Relaxed structures from a DFT study of O on C's site at the C core of the basal 90° Shockley partial in SiC (P63mc)

They can include metastable forms and reference structures, such as a clean host or a free molecule. Learned potentials proposed many of the starting structures, and made any amorphous part.

The defect in the dipole's cell (C447OSi448), relaxed in r2SCAN:
896
Lattice="19.5527 -20.1928 -1.5565 17.7566 20.1928 1.5522 0 0 12.3107" pbc="T T T"
Si 8.877 -2.425 -0.066
C 17.581 -17.964 -0.008
Si 19.373 -17.342 -0.001
C 19.457 -15.449 -0.004
Si 15.94 -14.793 -0.007
Si 21.245 -14.826 -0.004
C 15.969 -12.902 -0.009
C 21.284 -12.923 -0.008
Si 14.205 -12.27 -0.01
Si 19.513 -12.287 -0.009
Si 24.855 -12.316 -0.016
C 14.202 -10.396 -0.013
C 19.52 -10.395 -0.011
C 24.866 -10.403 -0.012
Si 12.427 -9.782 -0.014
Si 17.741 -9.763 -0.012
Si 23.084 -9.758 -0.011
Si 28.432 -9.765 -0.015
C 12.407 -7.906 -0.02
C 17.718 -7.87 -0.015
C 23.075 -7.847 -0.011
C 28.441 -7.835 -0.009
Si 8.882 -7.342 -0.028
Si 14.166 -7.27 -0.018
Si 19.488 -7.239 -0.014
Si 24.857 -7.2 -0.01
Si 30.233 -7.207 -0.016
C 8.884 -5.485 -0.047
C 14.118 -5.391 -0.022
C 19.433 -5.349 -0.015
C 24.828 -5.288 -0.006
C 30.26 -5.29 -0.019
Si 5.407 -4.811 -0.007
Si 10.63 -4.837 -0.031
Si 15.864 -4.739 -0.019
Si 21.199 -4.706 -0.015
Si 32.08 -4.69 -0.008
Si 26.618 -4.62 0.03
C 10.601 -2.966 -0.036
C 5.494 -2.924 0.001
C 15.753 -2.848 -0.02
C 21.082 -2.811 -0.019
C 32.163 -2.783 -0.012
Si 3.792 -2.239 0.025
Si 13.958 -2.239 -0.03
Si 19.261 -2.196 -0.017
Si 24.64 -2.116 0.008
Si 30.375 -2.107 -0.027
C 13.72 -0.357 -0.024
C 19.053 -0.311 -0.015
C 36.014 -0.303 0.001
C 26.563 -2.685 0.09
C 4.073 -0.349 0.082
Si 5.965 0.228 0.128
Si 27.17 0.537 0.369
C 8.034 -3.061 1.438
Si 9.313 0.179 1.385
Si 25.079 0.534 1.399
C 8.956 2.057 1.44
C 20.235 -17.981 1.542
C 22.122 -15.469 1.538
C 16.807 -15.431 1.532
Si 23.923 -14.856 1.531
Si 18.586 -14.808 1.533
C 13.326 -12.879 1.529
C 18.623 -12.911 1.53
C 23.955 -12.944 1.526
Si 16.856 -12.278 1.528
Si 22.18 -12.298 1.529
C 11.548 -10.405 1.526
C 16.858 -10.395 1.526
C 22.191 -10.396 1.528
C 27.539 -10.414 1.524
Si 9.772 -9.803 1.526
Si 15.082 -9.77 1.525
Si 20.408 -9.762 1.528
Si 25.76 -9.758 1.526
C 9.762 -7.936 1.516
C 15.059 -7.886 1.519
C 20.39 -7.862 1.526
C 25.761 -7.835 1.529
Si 11.522 -7.308 1.519
Si 16.821 -7.251 1.522
Si 22.166 -7.226 1.527
Si 27.548 -7.19 1.535
C 6.244 -5.465 1.532
C 11.495 -5.437 1.515
C 16.766 -5.366 1.52
C 22.117 -5.331 1.526
C 27.556 -5.27 1.546
Si 8.013 -4.9 1.491
Si 13.232 -4.772 1.517
Si 18.521 -4.723 1.522
Si 23.89 -4.677 1.53
Si 29.384 -4.657 1.534
C 13.143 -2.881 1.518
C 18.402 -2.83 1.52
C 23.774 -2.782 1.531
C 29.454 -2.759 1.535
Si 11.37 -2.29 1.511
Si 16.595 -2.212 1.519
Si 21.936 -2.175 1.525
Si 33.117 -2.173 1.532
C 11.089 -0.406 1.525
C 16.368 -0.328 1.529
C 21.692 -0.292 1.521
C 33.362 -0.28 1.505
Si 14.533 0.286 1.534
Si 19.892 0.329 1.526
Si 35.164 0.337 1.53
Si 29.927 0.395 1.526
C 14.377 2.18 1.528
C 19.726 2.221 1.53
C 24.912 2.386 1.548
Si 10.753 2.746 1.501
Si 16.151 2.821 1.529
Si 21.47 2.865 1.532
Si 31.859 2.896 1.547
C 10.683 4.648 1.524
C 5.252 4.689 1.544
C 16.067 4.712 1.533
C 21.397 4.75 1.541
C 31.922 4.782 1.546
Si 7.06 5.295 1.514
Si 12.469 5.31 1.529
Si 17.838 5.355 1.536
Si 23.147 5.404 1.549
Si 28.427 5.46 1.549
C 7.08 7.22 1.528
C 12.443 7.222 1.536
C 17.798 7.25 1.54
C 23.119 7.283 1.547
C 28.426 7.325 1.544
Si 10.655 7.849 1.535
Si 16.013 7.87 1.539
Si 21.342 7.887 1.544
Si 26.651 7.919 1.549
C 10.657 9.769 1.541
C 16.006 9.765 1.543
C 21.328 9.765 1.544
C 26.643 9.78 1.541
Si 14.229 10.401 1.543
Si 19.557 10.396 1.545
Si 24.867 10.387 1.543
C 14.251 12.308 1.548
C 19.571 12.287 1.549
C 24.866 12.257 1.543
Si 16.039 12.93 1.549
Si 21.346 12.899 1.549
C 2.888 -2.872 1.556
Si 6.346 -2.364 1.568
Si 27.661 -2.093 1.607
C 1.35 -0.318 1.559
Si 3.161 0.299 1.578
C 3.357 2.19 1.562
C 30.084 2.29 1.56
Si 5.186 2.787 1.558
Si 26.663 2.992 1.601
C 26.666 4.848 1.573
C 16.095 14.824 1.554
C 21.389 14.781 1.553
Si 17.891 15.45 1.557
C 18.005 17.346 1.565
Si 16.257 17.995 1.559
C 28.156 -0.239 1.737
C 6.726 -0.534 1.817
C 8.234 -0.561 2.607
C 8.875 -5.488 3.04
Si 10.611 -4.828 3.048
C 10.562 -2.933 3.048
Si 8.789 -2.378 2.965
Si 24.682 -2.12 3.04
C 24.411 -0.237 2.996
C 30.82 -0.248 3.017
Si 22.555 0.36 3.04
Si 7.93 2.711 3
C 7.955 4.632 3.034
C 17.577 -17.964 3.072
Si 19.37 -17.342 3.078
C 19.455 -15.448 3.074
Si 15.95 -14.78 3.071
Si 21.244 -14.824 3.075
C 15.977 -12.894 3.069
C 21.283 -12.922 3.069
Si 14.208 -12.273 3.069
Si 19.512 -12.288 3.069
Si 24.856 -12.316 3.063
C 14.205 -10.399 3.065
C 19.519 -10.395 3.067
C 24.867 -10.403 3.066
Si 12.43 -9.788 3.062
Si 17.74 -9.764 3.065
Si 23.084 -9.758 3.066
Si 28.432 -9.764 3.066
C 12.412 -7.916 3.053
C 17.717 -7.871 3.062
C 23.075 -7.847 3.066
C 28.441 -7.834 3.074
Si 8.88 -7.346 3.056
Si 14.169 -7.276 3.056
Si 19.487 -7.24 3.063
Si 24.858 -7.202 3.067
Si 30.233 -7.208 3.076
C 14.125 -5.399 3.051
C 19.431 -5.351 3.062
C 24.831 -5.291 3.066
C 30.262 -5.29 3.085
Si 5.399 -4.825 3.084
Si 15.868 -4.741 3.058
Si 21.196 -4.708 3.063
Si 32.087 -4.697 3.077
Si 26.621 -4.622 3.074
C 5.479 -2.948 3.107
C 15.759 -2.849 3.058
C 21.076 -2.816 3.061
C 32.183 -2.802 3.083
C 26.571 -2.689 3.077
Si 3.773 -2.25 3.103
Si 13.966 -2.244 3.061
Si 19.257 -2.198 3.059
Si 30.412 -2.112 3.072
C 3.963 -0.352 3.132
C 13.677 -0.363 3.1
C 19.04 -0.314 3.054
C 36.003 -0.302 3.082
Si 11.803 0.223 3.137
Si 0.507 0.32 3.103
Si 17.237 0.312 3.058
Si 32.565 0.362 3.056
C 6.064 2.125 3.09
C 11.658 2.12 3.068
C 17.07 2.205 3.063
C 22.356 2.247 3.074
C 32.712 2.256 3.08
C 27.528 2.378 3.148
Si 2.491 2.827 3.104
Si 13.453 2.783 3.07
Si 18.825 2.843 3.066
Si 24.072 2.93 3.097
Si 34.487 2.872 3.082
Si 29.278 3.001 3.094
C 13.376 4.68 3.07
C 18.742 4.731 3.073
C 24.032 4.801 3.099
C 29.301 4.853 3.084
Si 9.759 5.273 3.061
Si 15.157 5.335 3.073
Si 20.501 5.374 3.078
Si 25.783 5.446 3.107
Si 31.071 5.439 3.084
C 9.759 7.202 3.072
C 15.122 7.238 3.077
C 20.463 7.262 3.081
C 25.77 7.313 3.092
Si 7.979 7.857 3.071
Si 13.333 7.858 3.077
Si 18.683 7.878 3.079
Si 23.994 7.904 3.086
Si 29.31 7.923 3.083
C 13.331 9.766 3.081
C 18.672 9.765 3.082
C 23.983 9.771 3.082
Si 11.552 10.417 3.081
Si 16.898 10.399 3.082
Si 22.209 10.388 3.084
C 11.567 12.342 3.085
C 16.918 12.297 3.087
C 22.212 12.267 3.087
Si 18.698 12.918 3.089
Si 23.984 12.862 3.083
Si 13.365 12.951 3.085
C 18.752 14.807 3.094
C 13.411 14.851 3.088
Si 20.537 15.427 3.095
Si 15.221 15.467 3.092
C 15.328 17.366 3.095
Si 18.911 17.979 3.105
Si 5.75 0.236 3.188
Si 27.876 0.565 3.443
Si 8.308 0.206 4.365
C 8.042 -3.023 4.536
Si 29.97 0.541 4.474
C 8.79 2.073 4.524
C 20.233 -17.979 4.619
C 22.122 -15.466 4.614
C 16.805 -15.433 4.61
Si 23.923 -14.853 4.609
Si 18.585 -14.809 4.613
C 13.323 -12.887 4.608
C 18.623 -12.912 4.609
C 23.955 -12.942 4.603
Si 16.857 -12.279 4.608
Si 22.18 -12.297 4.607
C 11.55 -10.407 4.603
C 16.858 -10.395 4.605
C 22.191 -10.396 4.606
C 27.538 -10.415 4.602
Si 9.773 -9.809 4.602
Si 15.083 -9.77 4.603
Si 20.409 -9.761 4.605
Si 25.76 -9.758 4.605
C 9.765 -7.948 4.591
C 15.058 -7.886 4.598
C 20.391 -7.86 4.603
C 25.76 -7.833 4.607
Si 11.526 -7.321 4.588
Si 16.821 -7.253 4.6
Si 22.169 -7.224 4.604
Si 27.543 -7.181 4.613
C 6.25 -5.469 4.613
C 11.504 -5.457 4.577
C 16.767 -5.368 4.597
C 22.123 -5.326 4.603
C 27.534 -5.246 4.625
Si 8.013 -4.88 4.577
Si 13.244 -4.794 4.593
Si 18.522 -4.725 4.6
Si 23.902 -4.67 4.603
Si 29.338 -4.606 4.61
C 2.884 -2.867 4.641
C 13.176 -2.914 4.594
C 18.407 -2.832 4.598
C 23.808 -2.767 4.594
C 29.337 -2.631 4.607
Si 11.409 -2.363 4.612
Si 6.363 -2.304 4.642
Si 16.607 -2.215 4.597
Si 21.947 -2.173 4.594
Si 33.128 -2.174 4.614
C 16.403 -0.329 4.595
C 21.693 -0.293 4.568
C 33.363 -0.281 4.611
Si 14.592 0.289 4.601
Si 19.892 0.328 4.584
Si 35.162 0.338 4.624
Si 25.119 0.387 4.595
C 14.4 2.182 4.598
C 19.722 2.221 4.603
C 24.959 2.285 4.629
C 30.142 2.392 4.623
Si 10.684 2.682 4.591
Si 5.201 2.779 4.65
Si 16.164 2.825 4.603
Si 21.463 2.865 4.609
Si 31.893 2.938 4.621
C 10.655 4.617 4.604
C 5.258 4.683 4.628
C 16.074 4.715 4.609
C 21.394 4.751 4.616
C 26.663 4.835 4.649
C 31.941 4.811 4.621
Si 7.065 5.288 4.598
Si 12.453 5.295 4.607
Si 17.842 5.357 4.613
Si 23.141 5.416 4.625
Si 28.427 5.449 4.632
C 7.082 7.216 4.608
C 12.436 7.215 4.613
C 17.8 7.252 4.618
C 23.115 7.291 4.624
C 28.426 7.318 4.624
Si 10.653 7.852 4.612
Si 16.014 7.871 4.616
Si 21.339 7.889 4.621
Si 26.652 7.916 4.627
C 10.657 9.77 4.618
C 16.007 9.766 4.62
C 21.326 9.766 4.622
C 26.643 9.776 4.618
Si 14.229 10.404 4.62
Si 19.555 10.396 4.623
Si 24.867 10.383 4.621
C 14.25 12.311 4.624
C 19.568 12.285 4.627
C 24.864 12.252 4.62
Si 16.039 12.93 4.626
Si 21.342 12.895 4.628
C 16.094 14.825 4.63
C 21.381 14.775 4.634
Si 17.89 15.451 4.634
C 18.003 17.349 4.642
Si 16.253 17.995 4.637
Si 27.379 -2.065 4.672
C 6.566 -0.407 4.739
C 1.357 -0.318 4.655
Si 3.175 0.296 4.689
C 3.368 2.186 4.651
Si 26.669 2.974 4.674
C 11.012 -0.533 4.798
C 26.894 -0.233 4.797
C 9.481 -0.564 5.532
Si 8.973 -2.393 5.993
C 17.58 -17.964 6.148
Si 15.94 -14.793 6.148
C 15.97 -12.903 6.146
C 21.284 -12.922 6.147
Si 14.206 -12.272 6.145
Si 19.512 -12.287 6.147
Si 24.856 -12.317 6.142
C 14.204 -10.398 6.142
C 19.52 -10.395 6.144
C 24.867 -10.404 6.143
Si 12.429 -9.788 6.141
Si 17.741 -9.763 6.143
Si 23.084 -9.758 6.144
Si 28.433 -9.765 6.141
C 12.41 -7.915 6.135
C 17.718 -7.87 6.14
C 23.075 -7.847 6.144
C 28.441 -7.834 6.147
Si 8.882 -7.358 6.128
Si 14.169 -7.279 6.138
Si 19.488 -7.24 6.141
Si 24.857 -7.2 6.146
Si 30.233 -7.207 6.139
C 8.889 -5.511 6.105
C 14.127 -5.402 6.136
C 19.433 -5.35 6.139
C 24.828 -5.288 6.149
C 30.26 -5.289 6.136
Si 10.643 -4.889 6.133
Si 15.872 -4.745 6.138
Si 21.199 -4.707 6.14
Si 32.08 -4.69 6.147
C 10.653 -3.059 6.133
C 15.774 -2.855 6.138
C 21.084 -2.811 6.135
C 32.163 -2.783 6.143
Si 13.991 -2.25 6.136
Si 19.264 -2.197 6.136
Si 30.375 -2.107 6.129
C 13.797 -0.362 6.142
C 19.061 -0.312 6.133
C 24.232 -0.261 6.098
C 30.643 -0.215 6.081
Si 17.251 0.313 6.137
Si 22.488 0.35 6.12
Si 32.498 0.372 6.129
C 11.697 2.123 6.119
C 17.073 2.206 6.142
C 22.346 2.246 6.144
Si 7.958 2.718 6.114
Si 13.472 2.797 6.132
Si 18.828 2.842 6.145
C 7.962 4.638 6.136
C 13.386 4.691 6.144
Si 9.763 5.281 6.142
Si 15.163 5.34 6.147
C 9.761 7.208 6.149
Si 19.372 -17.342 6.156
C 19.456 -15.449 6.152
Si 21.245 -14.825 6.153
Si 5.403 -4.816 6.151
Si 26.617 -4.619 6.185
C 5.483 -2.93 6.164
C 26.563 -2.685 6.245
Si 3.784 -2.239 6.187
Si 24.64 -2.116 6.163
C 36.013 -0.303 6.159
Si 12.003 0.23 6.174
Si 0.501 0.322 6.182
C 6.102 2.137 6.207
C 32.7 2.258 6.159
C 27.515 2.354 6.226
Si 2.488 2.832 6.183
Si 24.066 2.934 6.151
Si 29.269 2.948 6.177
Si 34.483 2.869 6.164
C 18.743 4.73 6.152
C 24.029 4.803 6.157
C 29.294 4.822 6.17
Si 20.502 5.373 6.156
Si 25.783 5.443 6.181
Si 31.064 5.427 6.162
C 15.125 7.242 6.154
C 20.464 7.262 6.16
C 25.77 7.311 6.168
Si 7.979 7.856 6.151
Si 13.335 7.86 6.151
Si 18.684 7.878 6.158
Si 23.994 7.902 6.164
Si 29.311 7.922 6.16
C 13.334 9.765 6.157
C 18.671 9.765 6.161
C 23.982 9.769 6.161
Si 11.555 10.413 6.158
Si 16.898 10.399 6.16
Si 22.209 10.388 6.162
C 11.573 12.331 6.163
C 16.916 12.298 6.165
C 22.213 12.267 6.165
Si 13.368 12.948 6.165
Si 18.697 12.918 6.167
Si 23.987 12.86 6.162
C 13.417 14.848 6.17
C 18.75 14.808 6.173
Si 20.534 15.428 6.176
Si 15.224 15.466 6.171
C 15.335 17.364 6.176
Si 18.908 17.98 6.189
C 4.049 -0.348 6.252
Si 5.926 0.241 6.321
Si 27.17 0.537 6.525
Si 9.445 0.194 7.364
C 8.066 -3.041 7.535
Si 8.024 -4.884 7.623
Si 25.077 0.534 7.555
C 8.985 2.081 7.582
C 20.234 -17.98 7.699
C 22.122 -15.467 7.694
C 16.807 -15.431 7.687
Si 23.923 -14.856 7.688
Si 18.585 -14.807 7.689
C 13.326 -12.879 7.685
C 18.623 -12.911 7.686
C 23.955 -12.944 7.683
Si 16.856 -12.279 7.684
Si 22.18 -12.297 7.685
C 11.549 -10.406 7.683
C 16.858 -10.395 7.682
C 22.191 -10.396 7.684
C 27.54 -10.414 7.68
Si 9.772 -9.805 7.683
Si 15.083 -9.771 7.682
Si 20.408 -9.762 7.683
Si 25.761 -9.759 7.682
C 9.763 -7.941 7.675
C 15.059 -7.888 7.678
C 20.389 -7.862 7.681
C 25.761 -7.835 7.684
Si 11.529 -7.323 7.68
Si 16.821 -7.253 7.679
Si 22.166 -7.227 7.682
Si 27.548 -7.19 7.69
C 6.253 -5.461 7.683
C 11.509 -5.465 7.678
C 16.769 -5.368 7.678
C 22.117 -5.332 7.682
C 27.556 -5.27 7.701
Si 13.241 -4.782 7.674
Si 18.524 -4.725 7.678
Si 23.89 -4.677 7.685
Si 29.383 -4.657 7.689
C 2.887 -2.872 7.716
C 13.173 -2.894 7.674
C 18.412 -2.832 7.677
C 23.774 -2.782 7.686
C 29.454 -2.759 7.69
Si 6.377 -2.358 7.703
Si 11.406 -2.308 7.657
Si 16.612 -2.214 7.678
Si 21.936 -2.175 7.68
Si 33.117 -2.173 7.688
C 11.201 -0.421 7.689
C 1.349 -0.317 7.723
C 16.415 -0.328 7.68
C 21.692 -0.293 7.677
C 33.361 -0.28 7.661
Si 3.16 0.301 7.749
Si 14.607 0.291 7.69
Si 19.893 0.328 7.682
Si 35.163 0.337 7.688
Si 29.926 0.395 7.681
C 3.36 2.192 7.724
C 14.396 2.185 7.676
C 19.725 2.221 7.685
C 30.084 2.29 7.715
C 24.911 2.386 7.703
Si 5.191 2.793 7.723
Si 10.769 2.76 7.657
Si 16.162 2.826 7.681
Si 21.469 2.865 7.688
Si 31.859 2.896 7.702
C 5.254 4.692 7.705
C 10.694 4.662 7.676
C 16.073 4.717 7.687
C 21.397 4.75 7.696
C 26.666 4.848 7.729
C 31.922 4.782 7.701
Si 7.065 5.289 7.68
Si 12.475 5.319 7.685
Si 17.842 5.357 7.691
Si 23.148 5.404 7.705
Si 28.427 5.46 7.705
C 7.082 7.216 7.69
C 12.446 7.228 7.691
C 17.8 7.252 7.696
C 23.119 7.283 7.703
C 28.427 7.325 7.699
Si 10.656 7.852 7.691
Si 16.015 7.872 7.694
Si 21.342 7.887 7.7
Si 26.651 7.916 7.705
C 10.658 9.77 7.697
C 16.007 9.766 7.698
C 21.328 9.764 7.7
C 26.643 9.777 7.697
Si 14.229 10.402 7.698
Si 19.557 10.395 7.7
Si 24.866 10.381 7.699
C 24.864 12.248 7.698
C 14.25 12.309 7.703
C 19.569 12.286 7.704
Si 16.039 12.93 7.705
Si 21.344 12.897 7.704
C 16.094 14.824 7.71
C 21.385 14.779 7.71
Si 17.889 15.45 7.714
C 18.003 17.346 7.724
Si 16.255 17.995 7.716
Si 27.66 -2.093 7.762
Si 26.663 2.992 7.756
C 6.779 -0.527 7.942
C 28.156 -0.239 7.892
C 8.334 -0.548 8.634
Si 8.828 -2.364 9.059
C 17.576 -17.963 9.228
Si 19.368 -17.341 9.233
C 19.453 -15.448 9.229
Si 15.95 -14.779 9.226
Si 21.243 -14.823 9.23
C 15.976 -12.894 9.225
C 21.282 -12.921 9.225
Si 14.208 -12.273 9.225
Si 19.511 -12.287 9.225
Si 24.858 -12.319 9.218
C 14.205 -10.399 9.222
C 19.519 -10.395 9.223
C 24.868 -10.405 9.221
Si 12.43 -9.788 9.222
Si 17.74 -9.764 9.221
Si 23.085 -9.759 9.222
Si 28.433 -9.764 9.221
C 12.414 -7.917 9.218
C 17.717 -7.871 9.219
C 23.076 -7.847 9.221
C 28.441 -7.834 9.23
Si 8.879 -7.335 9.209
Si 14.169 -7.274 9.217
Si 19.487 -7.241 9.22
Si 24.858 -7.202 9.223
Si 30.234 -7.207 9.232
C 8.875 -5.472 9.188
C 14.127 -5.396 9.214
C 19.432 -5.351 9.219
C 24.831 -5.291 9.222
C 30.261 -5.29 9.241
Si 5.409 -4.817 9.232
Si 10.619 -4.827 9.194
Si 15.87 -4.741 9.216
Si 21.197 -4.708 9.22
Si 32.087 -4.697 9.233
Si 26.621 -4.622 9.23
C 10.574 -2.95 9.173
C 5.5 -2.942 9.247
C 15.769 -2.85 9.217
C 21.078 -2.816 9.218
C 32.182 -2.802 9.238
C 26.571 -2.689 9.233
Si 13.98 -2.235 9.217
Si 19.26 -2.198 9.219
Si 24.681 -2.12 9.196
Si 30.412 -2.111 9.228
C 13.765 -0.351 9.224
C 19.046 -0.314 9.215
C 36.002 -0.301 9.239
C 24.41 -0.238 9.152
C 30.82 -0.248 9.172
Si 11.919 0.235 9.242
Si 17.247 0.313 9.221
Si 22.553 0.359 9.197
Si 32.564 0.362 9.212
C 6.086 2.124 9.243
C 11.693 2.137 9.204
C 17.072 2.206 9.221
C 22.355 2.247 9.23
C 32.711 2.256 9.236
Si 7.967 2.662 9.159
Si 13.469 2.795 9.218
Si 18.826 2.844 9.223
Si 34.486 2.872 9.238
Si 29.278 3 9.25
C 7.971 4.605 9.2
C 13.388 4.691 9.223
C 18.743 4.731 9.229
C 29.301 4.853 9.24
Si 9.766 5.271 9.216
Si 15.164 5.341 9.228
Si 20.502 5.374 9.234
Si 31.071 5.439 9.239
C 9.76 7.202 9.227
C 15.126 7.243 9.233
C 20.464 7.263 9.237
C 25.77 7.312 9.248
Si 7.981 7.856 9.228
Si 13.335 7.861 9.232
Si 18.684 7.879 9.235
Si 23.994 7.904 9.243
Si 29.311 7.922 9.239
C 13.332 9.768 9.237
C 18.672 9.766 9.239
C 23.983 9.77 9.239
Si 11.553 10.417 9.236
Si 16.898 10.4 9.238
Si 22.21 10.389 9.239
C 11.568 12.342 9.241
C 16.918 12.298 9.243
C 22.214 12.269 9.242
Si 18.698 12.918 9.245
Si 23.987 12.866 9.237
Si 13.365 12.951 9.241
C 13.41 14.851 9.244
Si 15.221 15.467 9.248
Si 3.791 -2.247 9.252
C 4.001 -0.351 9.285
Si 5.816 0.237 9.336
Si 0.506 0.321 9.261
C 27.528 2.378 9.303
Si 2.491 2.829 9.262
Si 24.071 2.929 9.253
C 24.031 4.801 9.255
Si 25.783 5.445 9.263
C 18.752 14.807 9.251
Si 20.537 15.427 9.252
C 15.327 17.366 9.252
Si 18.911 17.979 9.264
Si 27.876 0.565 9.598
Si 8.575 0.113 10.512
Si 29.97 0.541 10.63
C 9.763 -7.936 10.747
Si 11.523 -7.307 10.748
C 11.495 -5.437 10.738
Si 8.025 -4.85 10.726
Si 13.232 -4.77 10.745
C 8.074 -2.963 10.687
C 13.14 -2.889 10.741
C 23.808 -2.767 10.75
Si 11.359 -2.27 10.715
C 11.041 -0.442 10.708
C 21.692 -0.293 10.727
Si 19.89 0.328 10.746
C 8.851 2.01 10.713
Si 10.714 2.682 10.734
C 20.234 -17.979 10.771
C 22.122 -15.467 10.767
C 16.805 -15.433 10.766
Si 23.922 -14.855 10.761
Si 18.584 -14.809 10.768
C 13.322 -12.886 10.764
C 18.623 -12.912 10.765
C 23.955 -12.943 10.757
Si 16.856 -12.278 10.764
Si 22.179 -12.297 10.762
C 11.548 -10.405 10.76
C 16.858 -10.394 10.761
C 22.191 -10.396 10.761
C 27.539 -10.416 10.756
Si 9.772 -9.802 10.758
Si 15.082 -9.769 10.76
Si 20.409 -9.761 10.761
Si 25.761 -9.758 10.76
C 15.059 -7.884 10.756
C 20.392 -7.86 10.759
C 25.76 -7.833 10.762
Si 16.821 -7.251 10.757
Si 22.169 -7.224 10.76
Si 27.543 -7.181 10.768
C 6.262 -5.45 10.764
C 16.767 -5.367 10.756
C 22.124 -5.326 10.759
C 27.533 -5.246 10.78
Si 18.522 -4.724 10.757
Si 23.902 -4.67 10.759
Si 29.338 -4.606 10.766
C 2.893 -2.866 10.79
C 18.406 -2.832 10.757
C 29.336 -2.631 10.762
Si 6.375 -2.28 10.779
Si 16.604 -2.213 10.757
Si 21.947 -2.173 10.751
Si 33.127 -2.174 10.769
Si 27.379 -2.065 10.828
C 1.368 -0.318 10.806
C 16.403 -0.327 10.762
C 33.362 -0.281 10.767
Si 3.194 0.295 10.834
Si 14.59 0.29 10.76
Si 35.16 0.338 10.78
Si 25.119 0.387 10.751
C 3.375 2.186 10.803
C 14.4 2.185 10.757
C 19.721 2.221 10.761
C 24.959 2.285 10.784
C 30.142 2.392 10.778
Si 5.212 2.773 10.798
Si 16.162 2.826 10.761
Si 21.463 2.865 10.766
Si 31.892 2.938 10.776
Si 26.669 2.974 10.83
C 10.664 4.617 10.754
C 5.261 4.679 10.782
C 16.075 4.716 10.766
C 21.394 4.751 10.772
C 26.663 4.835 10.805
C 31.941 4.811 10.777
Si 7.072 5.276 10.751
Si 12.459 5.297 10.76
Si 17.842 5.357 10.769
Si 23.141 5.417 10.781
Si 28.427 5.45 10.788
C 7.084 7.209 10.763
C 12.438 7.216 10.768
C 17.801 7.252 10.773
C 23.115 7.291 10.781
C 28.426 7.319 10.78
Si 10.654 7.85 10.767
Si 16.015 7.872 10.772
Si 21.34 7.891 10.778
Si 26.651 7.917 10.784
C 10.658 9.77 10.773
C 16.007 9.766 10.776
C 21.327 9.768 10.779
C 26.643 9.777 10.775
Si 14.229 10.404 10.776
Si 19.556 10.397 10.778
Si 24.868 10.386 10.777
C 14.25 12.311 10.78
C 19.57 12.287 10.783
C 24.865 12.257 10.775
Si 16.039 12.93 10.782
Si 21.345 12.898 10.782
C 16.094 14.825 10.786
C 21.389 14.778 10.788
Si 17.89 15.451 10.79
C 18.003 17.349 10.799
Si 16.253 17.995 10.793
C 6.674 -0.403 10.851
C 26.894 -0.233 10.952
C 30.643 -0.216 12.237
Si 11.877 0.233 12.244
O 8.845 -0.667 12.25
C 24.233 -0.261 12.254
Si 0.504 0.322 12.331
Si 17.236 0.313 12.302
Si 22.489 0.35 12.277
Si 32.497 0.372 12.284
C 11.684 2.132 12.275
C 17.068 2.206 12.302
C 22.346 2.246 12.3
C 32.699 2.258 12.314
Si 7.959 2.693 12.263
Si 2.489 2.831 12.333
Si 13.463 2.791 12.289
Si 18.825 2.841 12.303
Si 24.066 2.934 12.306
Si 29.269 2.948 12.332
Si 34.482 2.869 12.319
C 7.968 4.621 12.288
C 13.383 4.687 12.3
C 18.742 4.729 12.308
C 24.029 4.803 12.313
C 29.294 4.822 12.325
Si 9.765 5.273 12.292
Si 15.161 5.338 12.303
Si 20.501 5.373 12.312
Si 25.783 5.444 12.336
Si 31.064 5.428 12.318
C 9.761 7.203 12.304
C 15.124 7.24 12.309
C 20.463 7.262 12.315
C 25.77 7.312 12.324
Si 7.98 7.855 12.303
Si 13.334 7.858 12.307
Si 18.683 7.878 12.314
Si 23.994 7.904 12.32
Si 29.31 7.924 12.316
C 13.333 9.764 12.313
C 18.672 9.765 12.316
C 23.983 9.772 12.316
Si 11.555 10.412 12.313
Si 16.898 10.399 12.316
Si 22.212 10.392 12.317
C 11.573 12.33 12.319
C 16.918 12.298 12.32
C 22.219 12.274 12.32
Si 13.368 12.948 12.321
Si 18.699 12.919 12.322
Si 23.993 12.872 12.316
C 13.416 14.847 12.326
C 18.753 14.809 12.327
Si 20.539 15.43 12.329
Si 15.224 15.466 12.327
C 15.334 17.364 12.332
Si 18.915 17.98 12.341
C 6.109 2.128 12.356
C 27.516 2.354 12.382
